Relaxed structures from a DFT study of Mn at the coincidence interface of Cu(111) with Ta-terminated WC-type TaN(0001)

They can include metastable forms and reference structures, such as a clean host or a free molecule. Learned potentials proposed many of the starting structures, and made any amorphous part.

A periodic cell (Cu83MnN27Ta36, net moment 3.4 μB), relaxed in r2SCAN with the first 30 atoms held:
147
Lattice="7.5849 4.3791 0 -7.5849 4.3791 0 0 0 25.7241" pbc="T T T"
N 2.486 1.462 21.23
N -0.05 2.927 21.23
N 5.007 2.927 21.23
N -2.579 4.377 21.23
N 2.478 4.377 21.23
N 7.535 4.377 21.23
N -0.042 5.841 21.23
N 5.015 5.841 21.23
N 2.478 7.306 21.23
Ta -0.865 1.463 22.699
Ta -3.431 2.9 22.699
Ta 1.626 2.899 22.699
Ta -5.96 4.403 22.699
Ta -0.904 4.404 22.699
Ta 4.153 4.404 22.699
Ta -3.393 5.842 22.699
Ta 1.664 5.842 22.699
Ta -0.902 7.279 22.699
Cu -1.906 1.466 25.014
Cu 0.795 1.462 24.975
Cu -5.442 3.501 25.014
Cu -0.385 3.5 25.014
Cu 4.672 3.501 25.014
Cu -2.908 3.8 25.014
Cu 2.149 3.8 25.014
Cu -4.434 5.844 25.014
Cu -1.733 5.841 24.975
Cu 0.622 5.845 25.014
Cu 3.324 5.841 24.975
Cu -0.38 8.179 25.014
Cu -0.484 0.768 1.363
Cu -4.221 2.913 1.363
Cu -1.733 2.92 1.357
Cu 0.836 2.914 1.363
Cu 3.323 2.92 1.356
Cu -5.551 5.077 1.364
Cu -3.012 5.147 1.364
Cu -0.494 5.078 1.364
Cu 2.045 5.147 1.363
Cu 4.563 5.078 1.364
Cu -1.693 7.292 1.363
Cu 0.795 7.299 1.358
Cu -2.993 2.181 3.427
Cu -0.465 2.196 3.425
Cu 2.064 2.181 3.425
Cu -6.799 4.375 3.428
Cu -4.263 4.377 3.423
Cu -1.742 4.376 3.427
Cu 0.794 4.379 3.422
Cu 3.315 4.376 3.425
Cu 5.852 4.378 3.422
Cu -2.995 6.575 3.425
Cu -0.465 6.56 3.428
Cu 2.063 6.573 3.425
Cu -1.725 1.458 5.483
Cu 0.797 1.455 5.486
Cu -5.528 3.644 5.487
Cu -2.999 3.643 5.489
Cu -0.47 3.649 5.486
Cu 2.058 3.644 5.484
Cu 4.588 3.649 5.485
Cu -4.258 5.834 5.486
Cu -1.736 5.836 5.485
Cu 0.799 5.837 5.487
Cu 3.325 5.835 5.486
Cu -0.471 8.022 5.492
Cu 0.789 2.915 7.542
Cu 3.326 2.914 7.544
Cu -5.519 5.103 7.542
Cu -0.47 5.116 7.541
Cu 2.065 5.097 7.546
Cu 4.603 5.114 7.538
Cu -0.459 0.717 7.551
Cu -4.269 2.911 7.551
Cu -1.729 2.916 7.553
Cu -2.996 5.097 7.554
Cu -1.744 7.294 7.553
Cu 0.795 7.292 7.562
Cu -0.475 2.146 9.616
Cu -3.014 2.213 9.611
Cu 2.037 2.2 9.593
Cu -6.745 4.375 9.62
Cu -4.265 4.359 9.62
Cu -1.7 4.381 9.61
Cu 0.777 4.374 9.599
Cu 3.379 4.381 9.589
Cu 5.861 4.375 9.615
Cu -3.022 6.525 9.625
Cu 2.043 6.513 9.625
Cu -0.503 6.596 9.618
Cu -1.888 1.44 11.689
Cu 0.799 1.462 11.745
Cu -5.448 3.485 11.703
Cu -0.416 3.497 11.691
Cu 4.71 3.501 11.698
Cu -2.916 3.777 11.69
Mn 2.146 3.78 11.69
Cu -4.422 5.785 11.692
Cu -1.742 5.824 11.738
Cu 0.608 5.841 11.697
Cu 3.35 5.852 11.732
Cu -0.374 8.174 11.696
Ta -0.869 1.462 14.015
Ta -3.432 2.904 14.015
Ta -5.958 4.402 14.018
Ta -0.897 4.407 14.016
Ta 4.152 4.403 14.017
Ta -3.393 5.849 14.015
Ta 1.666 5.84 14.013
Ta -0.901 7.284 14.015
Ta 1.619 2.893 14.053
N 2.492 1.457 15.495
N -0.059 2.929 15.495
N 5.006 2.929 15.487
N -2.577 4.381 15.482
N 2.478 4.379 15.489
N 7.535 4.379 15.485
N -0.041 5.843 15.485
N 5.014 5.843 15.486
N 2.479 7.308 15.486
Ta -0.891 1.463 16.912
Ta -3.418 2.923 16.909
Ta 1.638 2.923 16.918
Ta -5.946 4.382 16.912
Ta -0.891 4.383 16.911
Ta 4.167 4.383 16.912
Ta -3.418 5.842 16.911
Ta 1.638 5.843 16.911
Ta -0.89 7.302 16.91
N 2.482 1.462 18.36
N -0.049 2.923 18.36
N 5.009 2.923 18.359
N -2.576 4.382 18.359
N 2.481 4.383 18.36
N 7.537 4.382 18.359
N -0.047 5.842 18.359
N 5.01 5.843 18.359
N 2.481 7.302 18.358
Ta -0.891 1.462 19.806
Ta -3.418 2.922 19.806
Ta 1.638 2.922 19.807
Ta -5.946 4.381 19.806
Ta -0.89 4.381 19.806
Ta 4.167 4.381 19.806
Ta -3.419 5.841 19.806
Ta 1.638 5.842 19.806
Ta -0.89 7.302 19.806

A periodic cell (Cu83MnN27Ta36, net moment 4 μB), relaxed in r2SCAN with the first 30 atoms held:
147
Lattice="7.5849 4.3791 0 -7.5849 4.3791 0 0 0 25.7241" pbc="T T T"
N 2.486 1.462 21.23
N -0.05 2.927 21.23
N 5.007 2.927 21.23
N -2.579 4.377 21.23
N 2.478 4.377 21.23
N 7.535 4.377 21.23
N -0.042 5.841 21.23
N 5.015 5.841 21.23
N 2.478 7.306 21.23
Ta -0.865 1.463 22.699
Ta -3.431 2.9 22.699
Ta 1.626 2.899 22.699
Ta -5.96 4.403 22.699
Ta -0.904 4.404 22.699
Ta 4.153 4.404 22.699
Ta -3.393 5.842 22.699
Ta 1.664 5.842 22.699
Ta -0.902 7.279 22.699
Cu -1.906 1.466 25.014
Cu 0.795 1.462 24.975
Cu -5.442 3.501 25.014
Cu -0.385 3.5 25.014
Cu 4.672 3.501 25.014
Cu -2.908 3.8 25.014
Cu 2.149 3.8 25.014
Cu -4.434 5.844 25.014
Cu -1.733 5.841 24.975
Cu 0.622 5.845 25.014
Cu 3.324 5.841 24.975
Cu -0.38 8.179 25.014
Cu -0.483 0.771 1.364
Cu -4.22 2.915 1.362
Cu -1.733 2.923 1.355
Cu 0.836 2.916 1.363
Cu 3.325 2.921 1.355
Cu -5.55 5.081 1.363
Cu -0.493 5.081 1.365
Cu 2.046 5.15 1.363
Cu 4.563 5.08 1.365
Cu -3.01 5.15 1.362
Cu -1.692 7.295 1.364
Cu 0.797 7.302 1.355
Cu -2.992 2.185 3.426
Cu -0.467 2.202 3.423
Cu 2.064 2.186 3.425
Cu -6.798 4.381 3.426
Cu -4.261 4.382 3.417
Cu -1.74 4.381 3.426
Cu 0.796 4.383 3.425
Cu 3.316 4.376 3.424
Cu 5.852 4.383 3.424
Cu -2.991 6.578 3.425
Cu -0.459 6.567 3.424
Cu 2.065 6.578 3.425
Cu -1.731 1.465 5.49
Cu 0.79 1.467 5.479
Cu 2.059 3.647 5.492
Cu -5.523 3.654 5.481
Cu -2.997 3.651 5.481
Cu -0.47 3.657 5.491
Cu 4.589 3.651 5.49
Cu -4.256 5.842 5.48
Cu -1.721 5.846 5.479
Cu 0.804 5.844 5.49
Cu 3.326 5.831 5.479
Cu -0.465 8.032 5.491
Cu -4.264 2.907 7.529
Cu -5.532 5.126 7.529
Cu -2.976 5.115 7.53
Cu -0.468 0.732 7.551
Cu -1.736 2.928 7.559
Cu 0.784 2.926 7.554
Cu 3.327 2.915 7.559
Cu -0.453 5.124 7.553
Cu 2.068 5.098 7.553
Cu 4.595 5.111 7.55
Cu -1.729 7.306 7.551
Cu 0.807 7.306 7.559
Cu -3.004 2.196 9.618
Cu -0.48 2.159 9.622
Cu 2.027 2.242 9.626
Cu -6.777 4.389 9.617
Mn -4.257 4.382 9.632
Cu -1.668 4.389 9.625
Cu 0.8 4.382 9.629
Cu 3.365 4.386 9.621
Cu 5.856 4.382 9.628
Cu 2.04 6.516 9.626
Cu -2.99 6.561 9.619
Cu -0.487 6.602 9.621
Cu 0.798 1.447 11.738
Cu -1.89 1.456 11.7
Cu -5.451 3.485 11.726
Cu -0.36 3.497 11.709
Cu 4.678 3.518 11.702
Cu -2.88 3.796 11.726
Cu 2.148 3.82 11.708
Cu 0.612 5.829 11.706
Cu -4.439 5.866 11.725
Cu -1.744 5.851 11.738
Cu 3.341 5.851 11.738
Cu -0.388 8.172 11.701
Ta -0.864 1.464 14.018
Ta -3.435 2.897 14.022
Ta 1.624 2.901 14.019
Ta -5.96 4.409 14.023
Ta -0.902 4.404 14.019
Ta 4.151 4.403 14.018
Ta -3.389 5.839 14.022
Ta 1.663 5.84 14.018
Ta -0.902 7.277 14.018
N 2.487 1.463 15.489
N -0.051 2.928 15.488
N 5.006 2.926 15.488
N -2.578 4.375 15.489
N 2.478 4.376 15.488
N 7.535 4.378 15.488
N -0.042 5.842 15.488
N 5.013 5.841 15.487
N 2.476 7.307 15.489
Ta -0.891 1.462 16.911
Ta -3.419 2.922 16.913
Ta 1.638 2.922 16.912
Ta -5.947 4.381 16.913
Ta -0.89 4.381 16.912
Ta 4.167 4.381 16.911
Ta -3.419 5.841 16.913
Ta 1.637 5.841 16.912
Ta -0.89 7.302 16.911
N 2.481 1.462 18.36
N -0.048 2.922 18.359
N 5.009 2.922 18.359
N -2.576 4.381 18.36
N 2.481 4.381 18.359
N 7.537 4.381 18.359
N -0.047 5.841 18.359
N 5.01 5.841 18.359
N 2.48 7.301 18.359
Ta -0.891 1.462 19.806
Ta -3.418 2.922 19.806
Ta 1.638 2.922 19.806
Ta -5.946 4.381 19.806
Ta -0.89 4.381 19.806
Ta 4.167 4.381 19.806
Ta -3.419 5.841 19.806
Ta 1.638 5.841 19.806
Ta -0.89 7.301 19.806

A periodic cell (Cu83MnN27Ta36, net moment 4.2 μB), relaxed in r2SCAN with the first 30 atoms held:
147
Lattice="7.5849 4.3791 0 -7.5849 4.3791 0 0 0 25.7241" pbc="T T T"
N 2.486 1.462 21.23
N -0.05 2.927 21.23
N 5.007 2.927 21.23
N -2.579 4.377 21.23
N 2.478 4.377 21.23
N 7.535 4.377 21.23
N -0.042 5.841 21.23
N 5.015 5.841 21.23
N 2.478 7.306 21.23
Ta -0.865 1.463 22.699
Ta -3.431 2.9 22.699
Ta 1.626 2.899 22.699
Ta -5.96 4.403 22.699
Ta -0.904 4.404 22.699
Ta 4.153 4.404 22.699
Ta -3.393 5.842 22.699
Ta 1.664 5.842 22.699
Ta -0.902 7.279 22.699
Cu -1.906 1.466 25.014
Cu 0.795 1.462 24.975
Cu -5.442 3.501 25.014
Cu -0.385 3.5 25.014
Cu 4.672 3.501 25.014
Cu -2.908 3.8 25.014
Cu 2.149 3.8 25.014
Cu -4.434 5.844 25.014
Cu -1.733 5.841 24.975
Cu 0.622 5.845 25.014
Cu 3.324 5.841 24.975
Cu -0.38 8.179 25.014
Cu -0.485 0.77 1.361
Cu -4.224 2.915 1.363
Cu -1.736 2.921 1.356
Cu 0.833 2.915 1.363
Cu 3.322 2.922 1.355
Cu -5.554 5.079 1.363
Cu -3.015 5.149 1.362
Cu -0.497 5.079 1.364
Cu 2.042 5.148 1.362
Cu 4.561 5.079 1.364
Cu -1.695 7.294 1.363
Cu 0.793 7.3 1.357
Cu -2.998 2.183 3.428
Cu -0.471 2.198 3.424
Cu 2.059 2.183 3.421
Cu -6.803 4.377 3.425
Cu -4.268 4.379 3.421
Cu -1.751 4.38 3.424
Cu 0.789 4.381 3.421
Cu 3.311 4.378 3.425
Cu 5.85 4.382 3.419
Cu -2.998 6.577 3.424
Cu -0.469 6.562 3.428
Cu 2.058 6.573 3.424
Cu -1.734 1.462 5.489
Cu 0.789 1.459 5.48
Cu -5.533 3.642 5.48
Cu -3.01 3.647 5.49
Cu 2.05 3.647 5.481
Cu -0.485 3.656 5.478
Cu 4.588 3.656 5.478
Cu -4.266 5.839 5.48
Cu -1.743 5.84 5.488
Cu 0.792 5.836 5.489
Cu 3.318 5.835 5.491
Cu -0.474 8.026 5.49
Cu 0.763 2.928 7.529
Cu 3.332 2.927 7.531
Cu -5.53 5.101 7.531
Cu -0.481 5.118 7.548
Cu -0.467 0.723 7.555
Cu -4.279 2.912 7.553
Cu -1.749 2.922 7.553
Cu -3.009 5.102 7.553
Cu 2.055 5.092 7.555
Cu 4.592 5.118 7.551
Cu -1.742 7.301 7.551
Cu 0.789 7.289 7.555
Cu -0.523 2.146 9.619
Cu -3.031 2.218 9.622
Mn 2.026 2.228 9.629
Cu -6.772 4.36 9.619
Cu -4.266 4.357 9.631
Cu -1.705 4.38 9.619
Cu 0.765 4.406 9.628
Cu 3.365 4.406 9.623
Cu 5.836 4.372 9.627
Cu -2.998 6.523 9.619
Cu 2.036 6.527 9.623
Cu -0.504 6.595 9.622
Cu -1.918 1.437 11.709
Cu -5.466 3.493 11.7
Cu -0.381 3.488 11.7
Cu 4.638 3.482 11.698
Cu -2.914 3.78 11.696
Cu 2.131 3.821 11.72
Cu -4.449 5.787 11.739
Cu -1.753 5.829 11.744
Cu 0.599 5.836 11.714
Cu 3.317 5.85 11.743
Cu -0.418 8.163 11.691
Cu 0.767 1.432 11.759
Ta -0.867 1.464 14.024
Ta -3.431 2.902 14.018
Ta 1.627 2.896 14.018
Ta -5.955 4.405 14.021
Ta -0.9 4.404 14.016
Ta 4.156 4.407 14.018
Ta -3.386 5.844 14.031
Ta 1.665 5.841 14.021
Ta -0.901 7.28 14.016
N 2.49 1.462 15.491
N -0.049 2.928 15.487
N 5.009 2.929 15.489
N -2.576 4.378 15.49
N 2.48 4.377 15.487
N 7.536 4.378 15.488
N -0.04 5.842 15.487
N 5.015 5.843 15.488
N 2.479 7.307 15.489
Ta -0.889 1.463 16.913
Ta -3.417 2.923 16.912
Ta 1.64 2.922 16.912
Ta -5.945 4.381 16.913
Ta -0.888 4.381 16.911
Ta 4.168 4.382 16.912
Ta -3.417 5.842 16.914
Ta 1.639 5.841 16.912
Ta -0.888 7.302 16.912
N 2.482 1.463 18.36
N -0.046 2.923 18.359
N 5.01 2.923 18.36
N -2.575 4.381 18.36
N 2.481 4.381 18.359
N 7.538 4.381 18.359
N -0.046 5.842 18.359
N 5.01 5.842 18.359
N 2.482 7.302 18.359
Ta -0.89 1.462 19.806
Ta -3.418 2.922 19.806
Ta 1.639 2.922 19.806
Ta -5.946 4.381 19.807
Ta -0.889 4.381 19.806
Ta 4.167 4.381 19.806
Ta -3.418 5.841 19.807
Ta 1.638 5.841 19.806
Ta -0.889 7.301 19.806

A periodic cell (Cu83MnN27Ta36, net moment 4.1 μB), relaxed in r2SCAN with the first 30 atoms held:
147
Lattice="7.5849 4.3791 0 -7.5849 4.3791 0 0 0 25.7241" pbc="T T T"
N 2.486 1.462 21.23
N -0.05 2.927 21.23
N 5.007 2.927 21.23
N -2.579 4.377 21.23
N 2.478 4.377 21.23
N 7.535 4.377 21.23
N -0.042 5.841 21.23
N 5.015 5.841 21.23
N 2.478 7.306 21.23
Ta -0.865 1.463 22.699
Ta -3.431 2.9 22.699
Ta 1.626 2.899 22.699
Ta -5.96 4.403 22.699
Ta -0.904 4.404 22.699
Ta 4.153 4.404 22.699
Ta -3.393 5.842 22.699
Ta 1.664 5.842 22.699
Ta -0.902 7.279 22.699
Cu -1.906 1.466 25.014
Cu 0.795 1.462 24.975
Cu -5.442 3.501 25.014
Cu -0.385 3.5 25.014
Cu 4.672 3.501 25.014
Cu -2.908 3.8 25.014
Cu 2.149 3.8 25.014
Cu -4.434 5.844 25.014
Cu -1.733 5.841 24.975
Cu 0.622 5.845 25.014
Cu 3.324 5.841 24.975
Cu -0.38 8.179 25.014
Cu -0.481 0.771 1.361
Cu -4.219 2.916 1.362
Cu -1.732 2.922 1.355
Cu 0.837 2.915 1.361
Cu 3.326 2.923 1.355
Cu -5.549 5.08 1.363
Cu -0.492 5.08 1.364
Cu 2.046 5.15 1.362
Cu 4.565 5.08 1.363
Cu -3.01 5.15 1.363
Cu -1.69 7.295 1.362
Cu 0.797 7.301 1.355
Cu -2.991 2.186 3.425
Cu -0.463 2.2 3.422
Cu 2.068 2.186 3.422
Cu -6.795 4.379 3.423
Cu -4.26 4.383 3.419
Cu -1.74 4.38 3.425
Cu 0.798 4.381 3.419
Cu 3.319 4.381 3.425
Cu 5.856 4.383 3.419
Cu -2.99 6.58 3.424
Cu -0.461 6.563 3.425
Cu 2.066 6.577 3.424
Cu -1.726 1.464 5.482
Cu 0.801 1.462 5.476
Cu -5.521 3.653 5.482
Cu -2.999 3.652 5.484
Cu -0.467 3.655 5.483
Cu 2.064 3.651 5.483
Cu 4.596 3.658 5.483
Cu -4.252 5.844 5.482
Cu -1.727 5.841 5.487
Cu 0.804 5.837 5.482
Cu 3.329 5.841 5.489
Cu -0.465 8.027 5.483
Cu -0.458 0.726 7.534
Cu -1.737 2.929 7.54
Cu 0.795 2.924 7.534
Cu 3.341 2.931 7.539
Cu -5.512 5.118 7.533
Cu -2.99 5.109 7.549
Cu -0.457 5.114 7.548
Cu -1.729 7.304 7.549
Cu 0.804 7.29 7.539
Cu -4.266 2.924 7.554
Cu 2.073 5.101 7.554
Cu 4.604 5.123 7.553
Cu -3.02 2.23 9.619
Cu -0.489 2.17 9.576
Cu 2.062 2.229 9.575
Cu -6.746 4.369 9.575
Cu -4.261 4.387 9.622
Cu -1.695 4.392 9.61
Cu 0.804 4.371 9.622
Cu 3.38 4.39 9.62
Cu 5.87 4.386 9.622
Cu -2.994 6.543 9.611
Cu 2.052 6.527 9.62
Cu -0.483 6.592 9.61
Cu -1.896 1.461 11.696
Mn 0.804 1.462 11.688
Cu -5.427 3.504 11.7
Cu -0.407 3.539 11.68
Cu 4.694 3.516 11.696
Cu -2.914 3.8 11.695
Cu 2.157 3.799 11.7
Cu -1.724 5.842 11.741
Cu 0.639 5.827 11.691
Cu 3.332 5.842 11.738
Cu -4.375 5.854 11.674
Cu -0.382 8.129 11.679
Ta -0.871 1.461 14.028
Ta -3.432 2.898 14.017
Ta 1.627 2.906 14.03
Ta -5.956 4.398 14.03
Ta -0.903 4.404 14.017
Ta 4.151 4.405 14.017
Ta -3.394 5.84 14.015
Ta 1.665 5.842 14.016
Ta -0.905 7.28 14.016
N 2.486 1.463 15.489
N -0.052 2.928 15.49
N 5.006 2.926 15.486
N -2.579 4.377 15.486
N 2.479 4.38 15.49
N 7.533 4.376 15.49
N -0.043 5.842 15.486
N 5.011 5.841 15.489
N 2.479 7.304 15.49
Ta -0.891 1.462 16.914
Ta -3.419 2.922 16.912
Ta 1.638 2.922 16.914
Ta -5.947 4.381 16.915
Ta -0.891 4.382 16.912
Ta 4.166 4.381 16.912
Ta -3.419 5.841 16.912
Ta 1.637 5.841 16.912
Ta -0.891 7.301 16.912
N 2.481 1.462 18.36
N -0.048 2.922 18.36
N 5.009 2.922 18.359
N -2.576 4.381 18.359
N 2.48 4.381 18.359
N 7.537 4.381 18.36
N -0.047 5.841 18.359
N 5.009 5.841 18.359
N 2.48 7.301 18.359
Ta -0.891 1.462 19.807
Ta -3.418 2.922 19.806
Ta 1.638 2.922 19.807
Ta -5.947 4.381 19.807
Ta -0.89 4.381 19.806
Ta 4.167 4.381 19.807
Ta -3.419 5.841 19.806
Ta 1.638 5.841 19.806
Ta -0.89 7.301 19.806

A periodic cell (Cu84MnN27Ta36, net moment 3.8 μB), relaxed in r2SCAN with the first 30 atoms held:
148
Lattice="7.5849 4.3791 0 -7.5849 4.3791 0 0 0 25.7241" pbc="T T T"
N 2.486 1.462 21.23
N -0.05 2.927 21.23
N 5.007 2.927 21.23
N -2.579 4.377 21.23
N 2.478 4.377 21.23
N 7.535 4.377 21.23
N -0.042 5.841 21.23
N 5.015 5.841 21.23
N 2.478 7.306 21.23
Ta -0.865 1.463 22.699
Ta -3.431 2.9 22.699
Ta 1.626 2.899 22.699
Ta -5.96 4.403 22.699
Ta -0.904 4.404 22.699
Ta 4.153 4.404 22.699
Ta -3.393 5.842 22.699
Ta 1.664 5.842 22.699
Ta -0.902 7.279 22.699
Cu -1.906 1.466 25.014
Cu 0.795 1.462 24.975
Cu -5.442 3.501 25.014
Cu -0.385 3.5 25.014
Cu 4.672 3.501 25.014
Cu -2.908 3.8 25.014
Cu 2.149 3.8 25.014
Cu -4.434 5.844 25.014
Cu -1.733 5.841 24.975
Cu 0.622 5.845 25.014
Cu 3.324 5.841 24.975
Cu -0.38 8.179 25.014
Cu -0.491 0.767 1.35
Cu -4.227 2.91 1.348
Cu -1.739 2.918 1.342
Cu 0.83 2.913 1.35
Cu 3.317 2.917 1.339
Cu -3.022 5.145 1.348
Cu -0.502 5.075 1.349
Cu 4.557 5.072 1.35
Cu 0.789 7.297 1.345
Cu -5.561 5.075 1.35
Cu 2.038 5.147 1.351
Cu -1.697 7.289 1.352
Cu -3.005 2.174 3.393
Cu -0.478 2.193 3.397
Cu 2.048 2.179 3.398
Cu -6.815 4.372 3.406
Cu -4.281 4.372 3.392
Cu -1.756 4.373 3.395
Cu 0.784 4.378 3.397
Cu 3.305 4.366 3.397
Cu 5.841 4.368 3.399
Cu -3.008 6.567 3.397
Cu -0.474 6.555 3.407
Cu 2.051 6.572 3.404
Cu -1.748 1.444 5.439
Cu 0.772 1.455 5.446
Cu -3.023 3.639 5.431
Cu -0.486 3.649 5.439
Cu -4.29 5.831 5.441
Cu -1.75 5.829 5.443
Cu 3.31 5.819 5.436
Cu -5.555 3.645 5.458
Cu 2.043 3.644 5.45
Cu 4.573 3.627 5.451
Cu 0.788 5.837 5.465
Cu -0.487 8.01 5.469
Cu -0.482 0.71 7.499
Cu -4.298 2.882 7.462
Cu -1.757 2.91 7.459
Cu 0.781 2.923 7.486
Cu 3.298 2.904 7.512
Cu -5.566 5.109 7.507
Cu -3.035 5.11 7.463
Cu -0.487 5.12 7.491
Cu 2.05 5.099 7.521
Cu 4.569 5.068 7.48
Cu -1.758 7.272 7.528
Cu 0.773 7.288 7.564
Cu -3.024 2.12 9.459
Cu -0.468 2.198 9.484
Cu -4.279 4.295 9.452
Cu -1.798 4.397 9.459
Cu 0.73 4.395 9.528
Cu 5.853 4.381 9.538
Cu 2.041 2.201 9.597
Cu 3.295 4.336 9.592
Cu -6.756 4.389 9.629
Cu 2.02 6.495 9.633
Cu -3.064 6.555 9.61
Cu -0.548 6.601 9.636
Cu -1.57 1.526 11.527
Cu -3.038 3.423 11.471
Cu -0.683 3.794 11.498
Cu 0.812 2.087 11.734
Mn -4.821 5.085 11.698
Cu 3.765 5.477 11.705
Cu -2.291 5.607 11.732
Cu 3.312 2.967 11.767
Cu 5.525 3.561 11.791
Cu 1.617 4.496 11.786
Cu -0.011 6.153 11.916
Cu 2.175 7.171 11.917
Cu 0.188 8.577 11.927
Ta -0.869 1.451 14.001
Ta -3.432 2.92 13.985
Ta 1.652 2.915 14.039
Ta -0.881 4.405 13.995
Ta 4.168 4.381 14.035
Ta -3.421 5.86 14.045
Ta -5.943 4.384 14.08
Ta 1.639 5.838 14.068
Ta -0.887 7.305 14.071
N 2.487 1.467 15.512
N -0.044 2.924 15.483
N 5.009 2.929 15.511
N -2.573 4.384 15.48
N 2.486 4.38 15.507
N 7.535 4.386 15.511
N -0.045 5.84 15.506
N 5.012 5.845 15.479
N 2.488 7.301 15.505
Ta -0.89 1.467 16.913
Ta -3.412 2.924 16.909
Ta 1.639 2.924 16.924
Ta -5.944 4.384 16.933
Ta -0.889 4.38 16.911
Ta 4.17 4.385 16.922
Ta -3.415 5.841 16.924
Ta 1.642 5.842 16.93
Ta -0.889 7.302 16.932
N 2.483 1.464 18.37
N -0.048 2.924 18.362
N 5.01 2.923 18.369
N -2.573 4.381 18.362
N 2.483 4.382 18.369
N 7.537 4.385 18.369
N -0.046 5.84 18.368
N 5.012 5.845 18.362
N 2.486 7.302 18.368
Ta -0.89 1.463 19.809
Ta -3.417 2.922 19.808
Ta 1.639 2.923 19.811
Ta -5.945 4.382 19.813
Ta -0.889 4.381 19.809
Ta 4.168 4.382 19.811
Ta -3.418 5.841 19.811
Ta 1.639 5.841 19.812
Ta -0.889 7.302 19.813

A periodic cell (Cu84MnN27Ta36, net moment 3.8 μB), relaxed in r2SCAN with the first 30 atoms held:
148
Lattice="7.5849 4.3791 0 -7.5849 4.3791 0 0 0 25.7241" pbc="T T T"
N 2.486 1.462 21.23
N -0.05 2.927 21.23
N 5.007 2.927 21.23
N -2.579 4.377 21.23
N 2.478 4.377 21.23
N 7.535 4.377 21.23
N -0.042 5.841 21.23
N 5.015 5.841 21.23
N 2.478 7.306 21.23
Ta -0.865 1.463 22.699
Ta -3.431 2.9 22.699
Ta 1.626 2.899 22.699
Ta -5.96 4.403 22.699
Ta -0.904 4.404 22.699
Ta 4.153 4.404 22.699
Ta -3.393 5.842 22.699
Ta 1.664 5.842 22.699
Ta -0.902 7.279 22.699
Cu -1.906 1.466 25.014
Cu 0.795 1.462 24.975
Cu -5.442 3.501 25.014
Cu -0.385 3.5 25.014
Cu 4.672 3.501 25.014
Cu -2.908 3.8 25.014
Cu 2.149 3.8 25.014
Cu -4.434 5.844 25.014
Cu -1.733 5.841 24.975
Cu 0.622 5.845 25.014
Cu 3.324 5.841 24.975
Cu -0.38 8.179 25.014
Cu -0.493 0.777 1.347
Cu -1.741 2.929 1.341
Cu 0.83 2.921 1.349
Cu 3.317 2.929 1.343
Cu -5.561 5.084 1.348
Cu -3.023 5.159 1.348
Cu 2.037 5.157 1.347
Cu 0.788 7.306 1.343
Cu -4.228 2.923 1.351
Cu -0.503 5.084 1.35
Cu 4.554 5.086 1.352
Cu -1.699 7.301 1.351
Cu -3.008 2.199 3.402
Cu -0.483 2.209 3.395
Cu 2.05 2.194 3.397
Cu -6.815 4.388 3.396
Cu -4.277 4.396 3.396
Cu -1.761 4.393 3.395
Cu 0.781 4.39 3.392
Cu 3.3 4.391 3.403
Cu 5.835 4.394 3.398
Cu -3.008 6.593 3.403
Cu -0.48 6.573 3.4
Cu 2.049 6.587 3.399
Cu 0.771 1.472 5.434
Cu -5.544 3.664 5.439
Cu -0.5 3.669 5.432
Cu 2.039 3.66 5.448
Cu 0.778 5.849 5.445
Cu -1.755 5.859 5.45
Cu -0.494 8.045 5.447
Cu -1.76 1.482 5.452
Cu -3.02 3.675 5.452
Cu 4.567 3.676 5.457
Cu -4.274 5.862 5.451
Cu 3.304 5.856 5.451
Cu -0.51 0.761 7.49
Cu -4.271 2.948 7.493
Cu -1.766 2.945 7.511
Cu 0.739 2.946 7.46
Cu 3.313 2.951 7.514
Cu -5.549 5.133 7.466
Cu -3.016 5.139 7.523
Cu -0.5 5.118 7.488
Cu 2.048 5.116 7.499
Cu 4.556 5.138 7.53
Cu -1.769 7.317 7.502
Cu 0.771 7.316 7.474
Cu 1.959 2.271 9.444
Cu -6.843 4.431 9.483
Cu -4.326 4.426 9.545
Cu 0.782 4.421 9.529
Cu 5.827 4.363 9.546
Cu -0.505 6.552 9.487
Cu 2.07 6.6 9.485
Cu -2.997 2.219 9.598
Cu -0.517 2.229 9.595
Cu -1.773 4.374 9.596
Cu 3.344 4.401 9.645
Cu -3.056 6.538 9.632
Cu -5.724 3.777 11.523
Cu 0.961 5.933 11.527
Cu -0.507 7.84 11.522
Cu 0.216 1.242 11.722
Mn 2.543 1.812 11.714
Cu -1.283 5.482 11.709
Cu 3.385 6.467 11.704
Cu -1.712 2.934 11.752
Cu 0.483 3.591 11.787
Cu -3.403 4.477 11.818
Cu 5.295 5.101 11.793
Cu 4.755 2.845 11.928
Cu 2.732 4.251 11.952
Ta -0.886 1.467 14.037
Ta -3.407 2.909 14.036
Ta -5.937 4.401 13.995
Ta -0.895 4.38 14.035
Ta 1.658 5.831 14.004
Ta -0.898 7.287 14.005
Ta 1.642 2.918 14.068
Ta 4.176 4.375 14.074
Ta -3.42 5.843 14.07
N 2.484 1.458 15.508
N -0.05 2.921 15.507
N 5.016 2.92 15.509
N -2.571 4.376 15.505
N 2.482 4.382 15.507
N 7.541 4.38 15.484
N -0.044 5.838 15.486
N 5.016 5.841 15.509
N 2.485 7.299 15.485
Ta -0.886 1.459 16.922
Ta -3.417 2.921 16.922
Ta 1.64 2.92 16.93
Ta -5.945 4.377 16.913
Ta -0.886 4.38 16.921
Ta 4.17 4.381 16.933
Ta -3.415 5.838 16.931
Ta 1.64 5.842 16.913
Ta -0.884 7.299 16.914
N 2.482 1.459 18.368
N -0.047 2.921 18.369
N 5.014 2.921 18.369
N -2.573 4.379 18.369
N 2.481 4.382 18.369
N 7.541 4.379 18.363
N -0.044 5.842 18.363
N 5.012 5.841 18.369
N 2.481 7.3 18.362
Ta -0.889 1.461 19.811
Ta -3.417 2.921 19.811
Ta 1.639 2.921 19.813
Ta -5.946 4.38 19.809
Ta -0.888 4.381 19.811
Ta 4.168 4.381 19.813
Ta -3.418 5.84 19.813
Ta 1.639 5.841 19.809
Ta -0.888 7.3 19.809
